Relaxed structures: Pna21 ZnSiN2(010) on Fm-3m RbCl(100)

4 cells of ZnSiN2(010) on 5 of RbCl(100), with [100] along [01-3]; the film is strained by +3.2% and −0.9% in the plane and −0.5% along its normal. The learned potential PET-MAD placed the film on the substrate, for up to three pairs of terminations. DFT then relaxed up to 6 Å on each side of the interface, with the rest of the substrate held and the rest of the film rigid, and the same atoms of each slab alone.

The interface (30 Cl, 96 N, 30 Rb, 48 Si and 48 Zn atoms), relaxed in r2SCAN+rVV10:
252
Lattice="4.634 9.268 0 -9.268 4.634 0 0 0 50.4" pbc="T T F"
Cl -0.005 0.005 6.911
Rb -2.32 2.321 6.914
Cl -4.639 4.639 6.911
Cl -0.005 4.639 6.911
Rb -6.954 6.955 6.914
Rb -2.32 6.955 6.914
Rb 2.314 6.955 6.914
Cl -4.639 9.273 6.911
Cl -0.005 9.273 6.911
Rb -2.32 11.589 6.914
Cl -2.314 2.325 10.162
Rb -9.26 4.642 10.171
Rb -4.626 4.642 10.171
Rb 0.008 4.642 10.171
Cl -6.948 6.958 10.162
Cl -2.314 6.959 10.162
Cl 2.32 6.959 10.162
Rb -4.626 9.276 10.171
Rb 0.008 9.276 10.171
Cl -2.314 11.592 10.162
Cl 0 0 13.456
Rb -2.317 2.317 13.456
Cl -4.634 4.634 13.456
Cl 0 4.634 13.456
Rb -6.951 6.951 13.456
Rb -2.317 6.951 13.456
Rb 2.317 6.951 13.456
Cl -4.634 9.268 13.456
Cl 0 9.268 13.456
Rb -2.317 11.585 13.456
Rb 0 0 16.733
Cl -2.317 2.317 16.733
Rb -4.634 4.634 16.733
Rb 0 4.634 16.733
Cl -6.951 6.951 16.733
Cl -2.317 6.951 16.733
Cl 2.317 6.951 16.733
Rb -4.634 9.268 16.733
Rb 0 9.268 16.733
Cl -2.317 11.585 16.733
Rb -2.341 6.94 19.928
Rb -2.304 11.551 19.949
Cl -9.242 4.659 19.98
Rb -6.903 6.922 20.001
Rb 2.272 6.976 19.993
Cl -4.702 9.283 19.982
Rb -2.34 2.274 20.118
Cl -4.633 4.594 20.096
Cl 0.01 4.559 20.063
Cl -0.016 9.254 20.075
Cl -2.72 6.941 22.997
Cl -2.208 11.617 23.092
Cl 2.132 7.042 23.203
Rb -4.766 9.514 23.245
Rb -4.516 13.746 23.205
Rb -0.179 4.848 23.335
Rb -0.311 9.042 23.555
Cl -1.836 2.175 23.654
Rb -4.43 4.38 23.668
Cl -7.092 7.235 24.284
N -8.352 4.759 26.01
N -1.277 7.173 26.028
N -5.952 9.478 26.046
Zn -2.01 1.672 26.072
N -3.764 2.559 26.051
Si -7.161 8.332 26.229
Zn -6.699 3.891 26.369
N 0.498 4.289 26.368
Zn 0.405 6.273 26.363
N -4.133 6.579 26.43
Zn -4.329 8.563 26.41
N 2.752 8.936 26.434
Si -2.505 6.183 26.516
N -1.908 11.189 26.481
Si -0.286 10.82 26.617
Si -4.927 13.069 26.584
N -2.126 4.872 27.547
N -6.79 7.171 27.506
N 0.149 9.511 27.621
N -4.512 11.8 27.648
Zn -3.721 3.659 27.726
Si -0.571 4.002 27.692
Zn -8.387 5.965 27.657
Si -5.26 6.307 27.73
Zn -1.417 8.271 27.736
Zn -6.099 10.53 27.696
Si 1.702 8.666 27.77
Si -2.969 10.938 27.808
N -0.932 2.307 27.861
N -5.564 4.606 27.92
N 1.411 6.964 27.957
N -3.233 9.234 27.97
N 0.231 4.62 29.146
N -4.426 6.921 29.169
N 2.539 9.276 29.187
N -2.11 11.574 29.208
Si -1.779 1.726 29.295
Si -6.433 4.026 29.341
Zn -2.594 5.907 29.347
Si 0.529 6.333 29.336
Zn -7.22 8.211 29.271
Si -4.124 8.634 29.357
Zn -0.28 10.568 29.391
Zn -4.926 12.878 29.384
N -3.321 2.589 29.475
N -7.965 4.9 29.472
N -1.011 7.2 29.488
N -5.648 9.509 29.493
N -0.752 1.935 30.695
N -5.385 4.244 30.715
N 1.561 6.557 30.72
N -3.074 8.865 30.726
Si -3.767 3.536 30.866
Zn -0.653 3.973 30.869
Si -8.406 5.857 30.858
Zn -5.315 6.288 30.891
Si -1.457 8.161 30.87
Zn 1.65 8.606 30.889
Si -6.095 10.474 30.865
Zn -3.001 10.914 30.907
N -2.573 4.798 31.037
N -7.214 7.122 31.028
N -0.263 9.426 31.043
N -4.902 11.741 31.045
N -3.74 2.482 32.269
N -8.374 4.799 32.269
N -1.423 7.116 32.269
N -6.057 9.433 32.269
Zn -1.828 1.653 32.422
Zn -6.462 3.97 32.422
Si -2.614 5.852 32.435
Zn 0.489 6.287 32.422
Si -7.248 8.169 32.435
Zn -4.145 8.604 32.422
Si -0.297 10.486 32.435
Si -4.931 12.803 32.435
N 0.405 4.242 32.597
N -4.229 6.559 32.597
N 2.722 8.876 32.597
N -1.912 11.193 32.597
N -2.168 4.891 33.818
N -6.802 7.208 33.818
N 0.149 9.525 33.818
N -4.485 11.842 33.818
Zn -3.756 3.592 33.991
Si -0.635 4.02 33.979
Zn -8.39 5.909 33.991
Si -5.269 6.337 33.979
Zn -1.439 8.226 33.991
Si 1.682 8.654 33.979
Zn -6.073 10.543 33.991
Si -2.952 10.971 33.979
N -0.933 2.307 34.144
N -5.567 4.624 34.144
N 1.384 6.941 34.144
N -3.25 9.258 34.144
N 0.226 4.625 35.377
N -4.408 6.942 35.377
N 2.543 9.259 35.377
N -2.091 11.576 35.377
Si -1.793 1.703 35.543
Si -6.427 4.02 35.543
Zn -2.597 5.908 35.531
Si 0.524 6.337 35.543
Zn -7.231 8.225 35.531
Si -4.11 8.654 35.543
Zn -0.28 10.542 35.531
Zn -4.914 12.859 35.531
N -3.327 2.574 35.703
N -7.961 4.891 35.703
N -1.01 7.208 35.703
N -5.644 9.525 35.703
N -0.754 1.925 36.924
N -5.388 4.242 36.924
N 1.563 6.559 36.924
N -3.071 8.876 36.924
Si -3.774 3.534 37.086
Zn -0.67 3.97 37.099
Si -8.408 5.851 37.086
Zn -5.304 6.287 37.099
Si -1.456 8.168 37.086
Zn 1.647 8.604 37.099
Si -6.09 10.486 37.086
Zn -2.987 10.921 37.099
N -2.582 4.798 37.252
N -7.216 7.115 37.252
N -0.264 9.432 37.252
N -4.899 11.749 37.252
N -3.74 2.482 38.484
N -8.374 4.799 38.484
N -1.423 7.116 38.484
N -6.057 9.433 38.484
Zn -1.831 1.653 38.625
Zn -6.465 3.97 38.625
Zn 0.486 6.287 38.625
Zn -4.148 8.604 38.625
Si -2.615 5.851 38.653
Si -7.249 8.168 38.653
Si -0.298 10.485 38.653
Si -4.932 12.802 38.653
N 0.403 4.245 38.804
N -4.231 6.562 38.804
N 2.72 8.879 38.804
N -1.914 11.196 38.804
N -2.172 4.898 40.041
N -6.806 7.215 40.041
N 0.145 9.532 40.041
N -4.489 11.849 40.041
Zn -3.753 3.604 40.158
Si -0.636 4.026 40.185
Zn -8.387 5.921 40.158
Si -5.269 6.343 40.185
Zn -1.436 8.238 40.158
Si 1.681 8.66 40.185
Zn -6.07 10.555 40.158
Si -2.953 10.977 40.185
N -0.941 2.307 40.333
N -5.575 4.624 40.333
N 1.376 6.941 40.333
N -3.258 9.258 40.333
N 0.235 4.622 41.591
N -4.399 6.939 41.591
N 2.552 9.256 41.591
N -2.082 11.573 41.591
Si -1.774 1.686 41.758
Si -6.408 4.003 41.758
Zn -2.583 5.953 41.825
Si 0.543 6.32 41.758
Zn -7.217 8.27 41.825
Si -4.091 8.637 41.758
Zn -0.266 10.587 41.825
Zn -4.9 12.904 41.825
N -3.319 2.547 41.93
N -7.953 4.864 41.93
N -1.002 7.181 41.93
N -5.636 9.498 41.93
Si -3.713 3.833 42.986
Si -8.347 6.15 42.986
Si -1.396 8.467 42.986
Si -6.03 10.784 42.986
N -0.691 1.96 43.076
N -5.325 4.277 43.076
N 1.626 6.594 43.076
N -3.008 8.911 43.076
Zn -0.855 3.929 43.2
Zn -5.489 6.246 43.2
Zn 1.462 8.563 43.2
Zn -3.172 10.88 43.2
N -2.506 4.826 43.496
N -7.14 7.143 43.496
N -0.189 9.46 43.496
N -4.823 11.777 43.496

The strained slab of Pna21 ZnSiN2(010) alone (96 N, 48 Si and 48 Zn atoms), relaxed in r2SCAN+rVV10:
192
Lattice="4.634 9.268 0 -9.268 4.634 0 0 0 30.72" pbc="T T F"
N -3.668 2.513 6.619
N -8.302 4.83 6.619
N -1.351 7.147 6.619
N -5.985 9.464 6.619
Zn -2.008 1.62 6.917
Zn -6.642 3.937 6.917
Zn 0.309 6.254 6.917
Zn -4.325 8.572 6.917
N 0.466 4.275 7.037
N -4.168 6.592 7.037
N 2.783 8.909 7.037
N -1.851 11.226 7.037
Si -2.555 6.146 7.117
Si -7.19 8.463 7.117
Si -0.239 10.78 7.117
Si -4.872 13.097 7.117
N -2.161 4.859 8.183
N -6.795 7.176 8.183
N 0.155 9.493 8.183
N -4.479 11.81 8.183
Zn -3.747 3.632 8.294
Zn -8.381 5.949 8.294
Zn -1.43 8.266 8.294
Zn -6.064 10.583 8.294
Si -0.614 4 8.353
Si -5.249 6.317 8.353
Si 1.702 8.634 8.353
Si -2.932 10.951 8.353
N -0.921 2.3 8.527
N -5.555 4.616 8.527
N 1.396 6.934 8.527
N -3.238 9.251 8.527
N 0.216 4.62 9.781
N -4.418 6.937 9.781
N 2.533 9.254 9.781
N -2.101 11.571 9.781
Si -1.794 1.703 9.933
Si -6.428 4.02 9.933
Si 0.523 6.337 9.933
Si -4.111 8.654 9.933
Zn -2.598 5.915 9.955
Zn -7.232 8.232 9.955
Zn -0.281 10.549 9.955
Zn -4.915 12.866 9.955
N -3.329 2.573 10.08
N -7.963 4.89 10.08
N -1.012 7.207 10.08
N -5.646 9.524 10.08
N -0.755 1.924 11.314
N -5.389 4.24 11.314
N 1.562 6.558 11.314
N -3.072 8.874 11.314
Si -3.774 3.53 11.464
Zn -0.673 3.968 11.491
Si -8.408 5.846 11.464
Zn -5.307 6.285 11.491
Si -1.457 8.163 11.464
Zn 1.644 8.602 11.491
Si -6.091 10.48 11.464
Zn -2.99 10.919 11.491
N -2.581 4.794 11.639
N -7.215 7.111 11.639
N -0.264 9.428 11.639
N -4.898 11.745 11.639
N -3.741 2.481 12.869
N -8.375 4.798 12.869
N -1.424 7.115 12.869
N -6.058 9.432 12.869
Zn -1.829 1.651 13.022
Zn -6.464 3.968 13.022
Si -2.615 5.85 13.034
Zn 0.487 6.285 13.022
Si -7.25 8.167 13.034
Zn -4.147 8.602 13.022
Si -0.299 10.484 13.034
Si -4.933 12.801 13.034
N 0.403 4.241 13.196
N -4.231 6.558 13.196
N 2.72 8.875 13.196
N -1.914 11.192 13.196
N -2.169 4.889 14.418
N -6.803 7.206 14.418
N 0.148 9.524 14.418
N -4.486 11.841 14.418
Zn -3.757 3.591 14.59
Si -0.636 4.018 14.578
Zn -8.391 5.908 14.59
Si -5.27 6.335 14.578
Zn -1.44 8.225 14.59
Si 1.681 8.652 14.578
Zn -6.074 10.542 14.59
Si -2.953 10.969 14.578
N -0.934 2.306 14.743
N -5.568 4.623 14.743
N 1.383 6.94 14.743
N -3.251 9.257 14.743
N 0.225 4.623 15.977
N -4.409 6.94 15.977
N 2.542 9.257 15.977
N -2.092 11.574 15.977
Si -1.795 1.702 16.143
Si -6.429 4.019 16.143
Zn -2.598 5.907 16.13
Si 0.522 6.336 16.143
Zn -7.232 8.224 16.13
Si -4.112 8.653 16.143
Zn -0.281 10.541 16.13
Zn -4.915 12.858 16.13
N -3.328 2.572 16.302
N -7.962 4.889 16.302
N -1.011 7.206 16.302
N -5.645 9.523 16.302
N -0.756 1.924 17.524
N -5.39 4.241 17.524
N 1.561 6.558 17.524
N -3.073 8.875 17.524
Si -3.775 3.533 17.685
Zn -0.671 3.969 17.698
Si -8.409 5.85 17.685
Zn -5.305 6.285 17.698
Si -1.458 8.167 17.685
Zn 1.646 8.602 17.698
Si -6.092 10.484 17.685
Zn -2.988 10.919 17.698
N -2.583 4.797 17.852
N -7.217 7.114 17.852
N -0.266 9.431 17.852
N -4.9 11.748 17.852
N -3.741 2.481 19.083
N -8.375 4.798 19.083
N -1.424 7.115 19.083
N -6.058 9.432 19.083
Zn -1.833 1.651 19.225
Zn -6.467 3.968 19.225
Zn 0.484 6.285 19.225
Zn -4.15 8.602 19.225
Si -2.616 5.85 19.253
Si -7.25 8.167 19.253
Si -0.299 10.484 19.253
Si -4.933 12.801 19.253
N 0.401 4.244 19.403
N -4.233 6.561 19.403
N 2.718 8.878 19.403
N -1.916 11.195 19.403
N -2.173 4.896 20.641
N -6.807 7.213 20.641
N 0.144 9.53 20.641
N -4.49 11.847 20.641
Zn -3.755 3.603 20.758
Si -0.637 4.024 20.785
Zn -8.389 5.92 20.758
Si -5.271 6.341 20.785
Zn -1.438 8.237 20.758
Si 1.68 8.658 20.785
Zn -6.072 10.554 20.758
Si -2.954 10.975 20.785
N -0.942 2.306 20.933
N -5.576 4.623 20.933
N 1.375 6.94 20.933
N -3.259 9.257 20.933
N 0.234 4.621 22.19
N -4.4 6.938 22.19
N 2.551 9.255 22.19
N -2.083 11.572 22.19
Si -1.775 1.685 22.358
Si -6.409 4.002 22.358
Zn -2.584 5.952 22.425
Si 0.542 6.319 22.358
Zn -7.218 8.268 22.425
Si -4.092 8.636 22.358
Zn -0.267 10.585 22.425
Zn -4.901 12.902 22.425
N -3.32 2.545 22.53
N -7.954 4.862 22.53
N -1.003 7.179 22.53
N -5.637 9.496 22.53
Si -3.714 3.832 23.585
Si -8.348 6.149 23.585
Si -1.397 8.466 23.585
Si -6.031 10.783 23.585
N -0.692 1.958 23.676
N -5.326 4.275 23.676
N 1.625 6.592 23.676
N -3.009 8.909 23.676
Zn -0.856 3.928 23.799
Zn -5.49 6.245 23.799
Zn 1.461 8.562 23.799
Zn -3.173 10.879 23.799
N -2.508 4.825 24.095
N -7.142 7.142 24.095
N -0.191 9.459 24.095
N -4.825 11.776 24.095

The interface (30 Cl, 96 N, 30 Rb, 48 Si and 48 Zn atoms), relaxed in r2SCAN+rVV10:
252
Lattice="4.634 9.268 0 -9.268 4.634 0 0 0 50.4" pbc="T T F"
Cl -0.005 0.005 6.918
Rb -2.32 2.321 6.92
Cl -4.639 4.639 6.918
Cl -0.005 4.639 6.918
Rb -6.954 6.955 6.92
Rb -2.32 6.955 6.92
Rb 2.314 6.955 6.92
Cl -4.639 9.273 6.918
Cl -0.005 9.273 6.918
Rb -2.32 11.589 6.92
Cl -2.314 2.325 10.168
Rb -9.26 4.642 10.178
Rb -4.626 4.642 10.178
Rb 0.008 4.642 10.178
Cl -6.948 6.958 10.168
Cl -2.314 6.959 10.168
Cl 2.32 6.959 10.168
Rb -4.626 9.276 10.178
Rb 0.008 9.276 10.178
Cl -2.314 11.592 10.168
Cl 0 0 13.463
Rb -2.317 2.317 13.463
Cl -4.634 4.634 13.463
Cl 0 4.634 13.463
Rb -6.951 6.951 13.463
Rb -2.317 6.951 13.463
Rb 2.317 6.951 13.463
Cl -4.634 9.268 13.463
Cl 0 9.268 13.463
Rb -2.317 11.585 13.463
Rb 0 0 16.739
Cl -2.317 2.317 16.739
Rb -4.634 4.634 16.739
Rb 0 4.634 16.739
Cl -6.951 6.951 16.739
Cl -2.317 6.951 16.739
Cl 2.317 6.951 16.739
Rb -4.634 9.268 16.739
Rb 0 9.268 16.739
Cl -2.317 11.585 16.739
Rb -2.246 2.269 19.949
Rb -6.954 6.919 19.939
Cl -4.571 4.6 20.033
Rb 2.3 6.92 19.997
Cl -0.047 9.291 19.989
Rb -2.31 11.614 20.002
Cl -4.623 13.814 20.045
Cl 0 4.625 20.092
Rb -2.282 6.94 20.1
Cl -4.575 9.26 20.126
Cl -6.836 6.518 22.989
Cl -2.227 2.324 23.068
Cl 2.134 6.851 23.152
Rb 0.067 9.414 23.241
Rb -4.22 4.801 23.337
Rb -4.962 9.112 23.498
Rb 4.484 9.072 23.527
Rb 0.263 4.317 23.577
Cl -2.275 7.36 23.894
Cl -2.604 11.368 24.372
N -2.919 4.888 26.099
N -7.524 7.336 26.096
Zn -2.125 8.432 26.09
N -0.511 9.561 26.112
N -5.124 11.97 26.065
Si -3.736 11.067 26.28
N -6.211 4.729 26.429
Zn 2.582 6.305 26.362
N 0.759 6.974 26.444
N -3.874 9.362 26.373
Zn 0.216 1.621 26.494
N -1.574 2.336 26.479
Zn -4.479 3.848 26.509
Si -6.236 6.409 26.528
Si -1.635 4.006 26.599
Si 0.745 8.647 26.604
N -0.437 4.678 27.614
N -5.044 7.053 27.57
N -2.718 11.655 27.585
Zn -3.258 6.06 27.686
Zn 3.751 8.302 27.732
Si -4.747 8.783 27.734
N 1.922 9.288 27.663
Zn -0.965 10.627 27.707
Si -2.464 1.729 27.834
Zn 1.4 3.752 27.752
Si -7.088 4.086 27.79
Si -0.158 6.393 27.79
N -1.675 7.279 27.93
N -6.295 9.625 27.948
N -3.988 2.607 28.013
N -8.608 4.969 27.994
N -1.423 1.97 29.23
N -6.051 4.303 29.197
N 0.881 6.595 29.201
N -3.738 8.942 29.168
Si 2.526 5.927 29.35
Si -2.118 8.24 29.319
Zn -3.638 10.987 29.337
Si 0.21 1.289 29.384
Si -4.432 3.598 29.381
Zn -1.352 4.013 29.425
Zn -5.961 6.352 29.389
Zn 0.967 8.634 29.428
N -3.242 4.873 29.505
N -7.868 7.198 29.513
N -0.919 9.501 29.505
N -5.551 11.828 29.514
N -2.083 7.192 30.736
N -4.4 2.546 30.772
N -9.021 4.864 30.769
N -6.705 9.505 30.75
Zn -2.498 1.711 30.924
Si 1.373 3.607 30.915
Zn -7.12 4.027 30.907
Si -3.267 5.922 30.906
Zn -0.182 6.356 30.907
Si 3.687 8.231 30.913
Zn -4.792 8.68 30.884
Si -0.96 10.543 30.908
N -0.25 4.307 31.079
N -4.887 6.627 31.072
N 2.067 8.937 31.081
N -2.576 11.253 31.067
N -2.825 4.956 32.298
N -7.459 7.273 32.298
N -0.508 9.59 32.298
N -5.142 11.907 32.298
Zn 0.221 1.34 32.471
Zn -4.413 3.657 32.471
Si -1.292 4.085 32.459
Zn 2.538 5.974 32.471
Si -5.926 6.402 32.459
Zn -2.096 8.291 32.471
Si 1.025 8.719 32.459
Si -3.609 11.036 32.459
N -1.59 2.372 32.623
N -6.224 4.689 32.623
N 0.727 7.006 32.623
N -3.907 9.323 32.623
N -0.431 4.69 33.857
N -5.065 7.007 33.857
N 1.886 9.324 33.857
N -2.748 11.641 33.857
Si -2.451 1.768 34.023
Zn 1.38 3.656 34.011
Si -7.085 4.085 34.023
Zn -3.254 5.973 34.011
Si -0.134 6.402 34.023
Zn 3.697 8.29 34.011
Si -4.768 8.719 34.023
Zn -0.937 10.607 34.011
N -3.984 2.639 34.183
N -8.618 4.956 34.183
N -1.667 7.273 34.183
N -6.301 9.59 34.183
N -1.411 1.99 35.404
N -6.045 4.307 35.404
N 0.906 6.624 35.404
N -3.728 8.941 35.404
Si 0.203 1.282 35.566
Si -4.431 3.599 35.566
Zn -1.327 4.035 35.579
Si 2.52 5.916 35.566
Zn -5.961 6.352 35.579
Si -2.114 8.233 35.566
Zn 0.99 8.669 35.579
Zn -3.644 10.986 35.579
N -3.239 4.863 35.732
N -7.873 7.18 35.732
N -0.922 9.497 35.732
N -5.556 11.814 35.732
N -4.397 2.547 36.964
N -9.031 4.864 36.964
N -2.08 7.181 36.964
N -6.714 9.498 36.964
Zn -2.486 1.717 37.117
Si 1.363 3.599 37.129
Zn -7.12 4.035 37.117
Si -3.271 5.916 37.129
Zn -0.169 6.352 37.117
Si 3.68 8.233 37.129
Zn -4.803 8.668 37.117
Si -0.954 10.55 37.129
N -0.253 4.307 37.291
N -4.886 6.624 37.291
N 2.064 8.941 37.291
N -2.57 11.258 37.291
N -2.825 4.956 38.513
N -7.459 7.273 38.513
N -0.508 9.59 38.513
N -5.142 11.907 38.513
Zn 0.221 1.345 38.673
Zn -4.413 3.662 38.673
Si -1.289 4.083 38.675
Zn 2.538 5.979 38.673
Si -5.923 6.4 38.675
Zn -2.096 8.296 38.673
Si 1.028 8.717 38.675
Si -3.606 11.034 38.675
N -1.589 2.371 38.827
N -6.223 4.688 38.827
N 0.728 7.005 38.827
N -3.906 9.322 38.827
N -0.437 4.685 40.077
N -5.071 7.002 40.077
N 1.88 9.319 40.077
N -2.754 11.636 40.077
Si -2.451 1.767 40.224
Zn 1.384 3.681 40.18
Si -7.085 4.084 40.224
Zn -3.25 5.998 40.18
Si -0.134 6.401 40.224
Zn 3.701 8.315 40.18
Si -4.768 8.718 40.224
Zn -0.933 10.632 40.18
N -3.981 2.661 40.383
N -8.615 4.978 40.383
N -1.664 7.295 40.383
N -6.298 9.612 40.383
N -1.419 1.988 41.616
N -6.053 4.305 41.616
N 0.898 6.622 41.616
N -3.736 8.939 41.616
Si 0.2 1.294 41.792
Si -4.434 3.611 41.792
Si 2.517 5.928 41.792
Si -2.117 8.245 41.792
Zn -1.363 3.997 41.864
Zn -5.997 6.314 41.864
Zn 0.954 8.631 41.864
Zn -3.68 10.948 41.864
N -3.223 4.854 41.966
N -7.857 7.171 41.966
N -0.906 9.488 41.966
N -5.54 11.805 41.966
Si 1.226 3.86 43.036
Si -3.409 6.177 43.036
Si 3.542 8.494 43.036
Si -1.092 10.811 43.036
Zn -2.706 1.57 43.2
N -4.373 2.539 43.152
Zn -7.34 3.887 43.2
N -9.007 4.856 43.152
Zn -0.389 6.204 43.2
N -2.056 7.173 43.152
Zn -5.023 8.521 43.2
N -6.69 9.49 43.152
N -0.272 4.326 43.49
N -4.906 6.643 43.49
N 2.045 8.96 43.49
N -2.589 11.277 43.49

The strained slab of Pna21 ZnSiN2(010) alone (96 N, 48 Si and 48 Zn atoms), relaxed in r2SCAN+rVV10:
192
Lattice="4.634 9.268 0 -9.268 4.634 0 0 0 30.72" pbc="T T F"
N -2.855 4.962 6.662
N -7.489 7.279 6.662
N -0.538 9.596 6.662
N -5.172 11.913 6.662
Zn 0.216 1.587 6.945
Zn -4.418 3.904 6.945
Zn 2.533 6.221 6.945
Zn -2.101 8.538 6.945
N -1.558 2.369 7
N -6.192 4.686 7
N 0.759 7.003 7
N -3.875 9.32 7
Si -1.574 4.048 7.101
Si -6.208 6.364 7.101
Si 0.743 8.681 7.101
Si -3.891 10.998 7.101
N -0.404 4.689 8.18
N -5.038 7.006 8.18
N 1.912 9.323 8.18
N -2.722 11.64 8.18
Zn 1.397 3.713 8.285
Zn -3.237 6.03 8.285
Zn 3.714 8.347 8.284
Zn -0.92 10.664 8.284
Si -2.452 1.768 8.354
Si -7.086 4.085 8.354
Si -0.135 6.402 8.354
Si -4.769 8.719 8.354
N -3.978 2.644 8.538
N -8.611 4.961 8.538
N -1.661 7.278 8.538
N -6.295 9.595 8.538
N -1.421 1.974 9.768
N -6.054 4.291 9.768
N 0.896 6.608 9.767
N -3.738 8.925 9.768
Si 0.21 1.286 9.926
Si -4.424 3.604 9.926
Si 2.527 5.921 9.926
Si -2.107 8.238 9.926
Zn -1.335 4.018 9.969
Zn -5.969 6.335 9.969
Zn 0.982 8.652 9.969
Zn -3.652 10.968 9.969
N -3.232 4.874 10.077
N -7.866 7.191 10.077
N -0.914 9.508 10.077
N -5.548 11.825 10.077
N -4.389 2.55 11.325
N -9.023 4.867 11.325
N -2.072 7.184 11.325
N -6.706 9.501 11.325
Zn -2.486 1.717 11.474
Si 1.371 3.599 11.478
Zn -7.12 4.034 11.474
Si -3.263 5.916 11.478
Zn -0.169 6.351 11.474
Si 3.688 8.233 11.478
Zn -4.803 8.668 11.474
Si -0.946 10.55 11.478
N -0.249 4.304 11.643
N -4.883 6.621 11.643
N 2.068 8.938 11.643
N -2.566 11.255 11.643
N -2.82 4.955 12.865
N -7.454 7.271 12.865
N -0.503 9.588 12.865
N -5.137 11.905 12.865
Zn 0.225 1.339 13.038
Zn -4.409 3.656 13.038
Si -1.287 4.083 13.026
Zn 2.542 5.973 13.038
Si -5.921 6.4 13.026
Zn -2.092 8.29 13.038
Si 1.03 8.717 13.026
Si -3.604 11.034 13.026
N -1.586 2.371 13.191
N -6.22 4.688 13.191
N 0.731 7.005 13.191
N -3.903 9.322 13.191
N -0.427 4.689 14.425
N -5.061 7.005 14.425
N 1.89 9.322 14.425
N -2.744 11.639 14.425
Si -2.446 1.767 14.59
Zn 1.384 3.655 14.578
Si -7.08 4.084 14.59
Zn -3.25 5.972 14.578
Si -0.129 6.401 14.59
Zn 3.701 8.289 14.578
Si -4.763 8.718 14.59
Zn -0.932 10.606 14.578
N -3.979 2.637 14.75
N -8.614 4.954 14.75
N -1.663 7.271 14.75
N -6.297 9.588 14.75
N -1.407 1.989 15.972
N -6.041 4.306 15.972
N 0.91 6.623 15.972
N -3.724 8.94 15.972
Si 0.208 1.281 16.133
Si -4.426 3.598 16.133
Zn -1.322 4.034 16.146
Si 2.525 5.915 16.133
Zn -5.956 6.351 16.146
Si -2.109 8.232 16.133
Zn 0.995 8.668 16.146
Zn -3.639 10.985 16.146
N -3.234 4.862 16.3
N -7.868 7.179 16.3
N -0.917 9.496 16.3
N -5.551 11.813 16.3
N -4.392 2.546 17.531
N -9.026 4.863 17.531
N -2.075 7.18 17.531
N -6.709 9.497 17.531
Zn -2.481 1.716 17.684
Si 1.367 3.598 17.697
Zn -7.115 4.033 17.684
Si -3.267 5.915 17.697
Zn -0.164 6.35 17.684
Si 3.684 8.232 17.697
Zn -4.798 8.667 17.684
Si -0.95 10.549 17.697
N -0.248 4.306 17.859
N -4.882 6.623 17.859
N 2.069 8.94 17.859
N -2.565 11.257 17.859
N -2.82 4.955 19.08
N -7.454 7.271 19.08
N -0.503 9.588 19.08
N -5.137 11.905 19.08
Zn 0.226 1.344 19.241
Zn -4.408 3.661 19.241
Si -1.285 4.082 19.243
Zn 2.543 5.978 19.241
Si -5.919 6.399 19.243
Zn -2.091 8.295 19.241
Si 1.032 8.716 19.243
Si -3.602 11.033 19.243
N -1.584 2.37 19.395
N -6.218 4.687 19.395
N 0.733 7.004 19.395
N -3.901 9.321 19.395
N -0.432 4.684 20.645
N -5.066 7.001 20.645
N 1.885 9.318 20.645
N -2.749 11.635 20.645
Zn 1.389 3.68 20.747
Zn -3.245 5.997 20.747
Zn 3.706 8.314 20.747
Zn -0.928 10.631 20.747
Si -2.446 1.766 20.791
Si -7.08 4.083 20.791
Si -0.129 6.4 20.791
Si -4.763 8.717 20.791
N -3.977 2.659 20.95
N -8.611 4.976 20.95
N -1.659 7.293 20.95
N -6.293 9.61 20.95
N -1.414 1.986 22.184
N -6.048 4.303 22.184
N 0.903 6.62 22.184
N -3.731 8.937 22.184
Si 0.205 1.293 22.36
Si -4.429 3.61 22.36
Zn -1.358 3.995 22.432
Si 2.522 5.927 22.36
Zn -5.992 6.312 22.432
Si -2.112 8.244 22.36
Zn 0.959 8.629 22.432
Zn -3.675 10.946 22.432
N -3.219 4.853 22.533
N -7.853 7.17 22.533
N -0.902 9.487 22.533
N -5.536 11.804 22.533
Si 1.23 3.859 23.603
Si -3.404 6.176 23.603
Si 3.547 8.493 23.603
Si -1.087 10.81 23.603
N -4.369 2.538 23.72
N -9.003 4.855 23.72
N -2.052 7.172 23.72
N -6.686 9.489 23.72
Zn -2.702 1.569 23.767
Zn -7.336 3.886 23.767
Zn -0.385 6.203 23.767
Zn -5.019 8.52 23.767
N -0.267 4.325 24.057
N -4.901 6.642 24.057
N 2.05 8.959 24.057
N -2.584 11.276 24.057
